Relaxed structures: R3m MoS2(0001) on R-3m KDyS2(0001)

7 cells of MoS2(0001) on 4 of KDyS2(0001), with [5-4-10] along [1-210]; the film is strained by −4.4% and −4.4% in the plane and +2.5% along its normal. The learned potential PET-MAD placed the film on the substrate, for up to three pairs of terminations. DFT then relaxed up to 6 Å on each side of the interface, with the rest of the substrate held and the rest of the film rigid, and the same atoms of each slab alone.

The interface (12 Dy, 12 K, 28 Mo and 80 S atoms), relaxed in r2SCAN+rVV10:
132
Lattice="-8.0367 0 0 4.0184 -6.96 0 0 0 60.48" pbc="T T F"
K -2.035 -3.496 7.178
K -4.044 -0.016 7.178
S -0.008 -4.644 9.02
S -2.017 -1.163 9.02
S -4.014 -4.636 9.057
S -6.024 -1.156 9.057
Dy -2.031 -5.811 10.547
Dy 2.023 -5.794 10.501
Dy -4.04 -2.331 10.547
Dy 0.014 -2.314 10.501
S 0.014 -6.95 12.017
S -1.995 -3.47 12.017
S 1.993 -3.488 12.018
S -0.016 -0.008 12.018
K -4.018 -4.64 14.149
K 0 -4.64 14.149
K -6.028 -1.16 14.149
K -2.009 -1.16 14.149
S -2.009 -5.8 16.304
S 2.009 -5.8 16.304
S -4.018 -2.32 16.304
S 0 -2.32 16.304
Dy -2.009 -3.48 17.786
Dy 2.009 -3.48 17.786
Dy -4.018 0 17.786
Dy 0 0 17.786
S -4.018 -4.64 19.268
S 0 -4.64 19.268
S -6.028 -1.16 19.268
S -2.009 -1.16 19.268
K -2.009 -5.8 21.423
K 2.009 -5.8 21.423
K -4.018 -2.32 21.423
K 0 -2.32 21.423
S -4.003 -6.955 23.549
S -6.013 -3.474 23.549
S -2.017 -3.489 23.547
S -4.029 -0.009 23.549
Dy 0.017 -4.632 25.029
Dy -1.992 -1.152 25.027
Dy -4.034 -4.651 25.065
Dy -6.048 -1.173 25.071
S -2.002 -5.8 26.514
S 2.008 -5.803 26.487
S -4.014 -2.316 26.51
S -0.012 -2.329 26.496
K 0.037 -6.947 28.407
K -2.02 -3.486 28.411
S 1.53 -6.316 31.284
S -3.645 -5.322 31.269
S -0.764 -4.334 31.283
S -5.939 -3.332 31.271
S -3.074 -2.331 31.283
S -0.201 -1.346 31.273
S -5.375 -0.353 31.288
Mo -0.196 -5.989 32.887
Mo 2.675 -4.986 32.88
Mo -2.495 -3.998 32.879
Mo 0.379 -3 32.881
Mo -4.794 -2.01 32.885
Mo -1.917 -1.014 32.885
Mo -7.092 -0.018 32.881
S 1.526 -6.315 34.489
S -3.643 -5.319 34.485
S -0.774 -4.327 34.485
S -5.941 -3.334 34.488
S -3.07 -2.341 34.487
S -0.198 -1.346 34.488
S -5.37 -0.351 34.489
S 3.245 -6.639 37.628
S -1.922 -5.645 37.628
S 0.948 -4.651 37.628
S -4.218 -3.657 37.628
S -1.348 -2.662 37.628
S -6.514 -1.668 37.628
S -3.644 -0.674 37.628
Mo 1.523 -6.308 39.226
Mo -3.643 -5.314 39.226
Mo -0.773 -4.319 39.226
Mo -5.939 -3.325 39.226
Mo -3.069 -2.331 39.226
Mo -0.199 -1.337 39.226
Mo -5.366 -0.342 39.226
S 3.246 -6.638 40.824
S -1.92 -5.644 40.824
S 0.95 -4.649 40.824
S -4.216 -3.655 40.824
S -1.346 -2.661 40.824
S -6.512 -1.667 40.824
S -3.642 -0.672 40.824
S -0.2 -5.977 43.987
S 2.671 -4.982 43.987
S -2.496 -3.988 43.987
S 0.374 -2.994 43.987
S -4.792 -2 43.987
S -1.922 -1.005 43.987
S -7.088 -0.011 43.987
Mo 3.245 -6.639 45.584
Mo -1.921 -5.645 45.584
Mo 0.949 -4.651 45.584
Mo -4.217 -3.657 45.584
Mo -1.347 -2.662 45.584
Mo -6.514 -1.668 45.584
Mo -3.643 -0.674 45.584
S -0.198 -5.975 47.183
S 2.672 -4.981 47.183
S -2.494 -3.987 47.183
S 0.376 -2.992 47.183
S -4.79 -1.998 47.183
S -1.92 -1.004 47.183
S -7.086 -0.009 47.183
S 1.516 -6.305 50.229
S -3.651 -5.311 50.229
S -0.78 -4.317 50.229
S -5.947 -3.323 50.229
S -3.077 -2.328 50.229
S -0.206 -1.334 50.229
S -5.373 -0.34 50.229
Mo -0.207 -5.976 51.827
Mo 2.663 -4.981 51.827
Mo -2.503 -3.987 51.827
Mo 0.367 -2.993 51.827
Mo -4.799 -1.999 51.827
Mo -1.929 -1.004 51.827
Mo -7.095 -0.01 51.827
S 1.517 -6.305 53.428
S -3.65 -5.311 53.428
S -0.779 -4.316 53.428
S -5.946 -3.322 53.428
S -3.075 -2.328 53.428
S -0.205 -1.334 53.428
S -5.372 -0.339 53.428

The strained slab of R3m MoS2(0001) alone (28 Mo and 56 S atoms), relaxed in r2SCAN+rVV10:
84
Lattice="-8.0367 0 0 4.0184 -6.96 0 0 0 35.84" pbc="T T F"
S 1.527 -6.318 6.899
S -3.639 -5.323 6.898
S -0.77 -4.329 6.899
S -5.936 -3.335 6.898
S -3.066 -2.341 6.899
S -0.196 -1.345 6.899
S -5.362 -0.352 6.899
Mo -0.197 -5.989 8.498
Mo 2.673 -4.994 8.498
Mo -2.493 -4 8.498
Mo 0.377 -3.006 8.498
Mo -4.789 -2.011 8.498
Mo -1.919 -1.017 8.498
Mo -7.086 -0.023 8.498
S 1.525 -6.319 10.097
S -3.641 -5.324 10.097
S -0.771 -4.33 10.097
S -5.937 -3.336 10.096
S -3.067 -2.341 10.097
S -0.198 -1.347 10.097
S -5.363 -0.353 10.097
S 3.247 -6.653 13.142
S -1.919 -5.658 13.142
S 0.951 -4.664 13.142
S -4.215 -3.67 13.142
S -1.345 -2.675 13.142
S -6.512 -1.681 13.142
S -3.641 -0.687 13.142
Mo 1.526 -6.321 14.74
Mo -3.641 -5.327 14.74
Mo -0.77 -4.333 14.74
Mo -5.937 -3.338 14.74
Mo -3.067 -2.344 14.74
Mo -0.196 -1.35 14.74
Mo -5.363 -0.355 14.74
S 3.249 -6.651 16.338
S -1.917 -5.657 16.338
S 0.953 -4.662 16.338
S -4.213 -3.668 16.338
S -1.343 -2.674 16.338
S -6.51 -1.68 16.338
S -3.64 -0.685 16.338
S -0.197 -5.99 19.501
S 2.673 -4.995 19.501
S -2.493 -4.001 19.501
S 0.377 -3.007 19.501
S -4.789 -2.013 19.501
S -1.919 -1.018 19.501
S -7.086 -0.024 19.501
Mo 3.248 -6.653 21.098
Mo -1.918 -5.658 21.098
Mo 0.952 -4.664 21.098
Mo -4.215 -3.67 21.098
Mo -1.344 -2.675 21.098
Mo -6.511 -1.681 21.098
Mo -3.641 -0.687 21.098
S -0.195 -5.988 22.697
S 2.675 -4.994 22.697
S -2.491 -4 22.697
S 0.379 -3.005 22.697
S -4.788 -2.011 22.697
S -1.917 -1.017 22.697
S -7.084 -0.022 22.697
S 1.518 -6.319 25.743
S -3.648 -5.324 25.743
S -0.778 -4.33 25.743
S -5.944 -3.336 25.743
S -3.074 -2.341 25.743
S -0.204 -1.347 25.743
S -5.37 -0.353 25.743
Mo -0.204 -5.989 27.341
Mo 2.666 -4.995 27.341
Mo -2.5 -4 27.341
Mo 0.37 -3.006 27.341
Mo -4.797 -2.012 27.341
Mo -1.926 -1.017 27.341
Mo -7.093 -0.023 27.341
S 1.519 -6.318 28.942
S -3.647 -5.324 28.942
S -0.777 -4.33 28.942
S -5.943 -3.335 28.942
S -3.073 -2.341 28.942
S -0.203 -1.347 28.942
S -5.369 -0.352 28.942
